Computed properties of VW5Sn2 (P-4m2)

VW5Sn2 was modelled from VMo5Ge2 (P-4m2; itself a constructed crystal) by replacing Ge by Sn, then replacing Mo by W.

Structure relaxed by r2SCAN in the program VASP. Relaxed separately: PBEsol (VASP) and the machine-learned potential MACE-MPA-0.

Computing times, on virtual CPUs of a shared Intel Xeon server
Method | k-points | One run
r2SCAN (VASP) | 7×7×7 | not given
r2SCAN (GPAW) | 7×7×7 | 2.8 min on 8 CPUs
PBEsol (VASP) | 7×7×7 | not given
revTPSS (VASP) | 7×7×7 | not given
TM (VASP) | 7×7×7 | not given
MACE-MPA-0 | n/a | under 1 s on 1 CPU
One run is the wall time to compute the 8-atom cell from scratch, at fixed geometry with those k-points, plus any analysis of its bands, orbitals and charges, which differs between methods.

The density of states is a broadened average over interpolated bands, and can be 20% or more from the value at the Fermi level itself.

data_VW5Sn2
_symmetry_space_group_name_H-M 'P-4m2'
_symmetry_Int_Tables_number 115
_cell_length_a 5.111
_cell_length_b 5.111
_cell_length_c 5.037
_cell_angle_alpha 90
_cell_angle_beta 90
_cell_angle_gamma 90
loop_
_atom_site_label
_atom_site_fract_x
_atom_site_fract_y
_atom_site_fract_z
V1 0 0 0
Sn1 0 0.5 0.2387
W1 0 0 0.5
W2 0.5 0.2503 0.2564

At 0 K, MACE-MPA-0 finds no imaginary vibration in a supercell of 64 atoms. In r2SCAN it is unstable against its elements.

Property | r2SCAN | PBEsol | MACE-MPA-0
Formation energy (eV/atom) | 0.264 | 0.207 | 0.278
Volume per atom (Å³) | 16.45 | 16.20 | 16.45
Bulk modulus (GPa) | n/a | n/a | 281
Density of states at E_F (states/eV per atom) | 0.53 | 0.54 | n/a

It has no band gap in r2SCAN, and the states at the Fermi level are mainly W d and V d.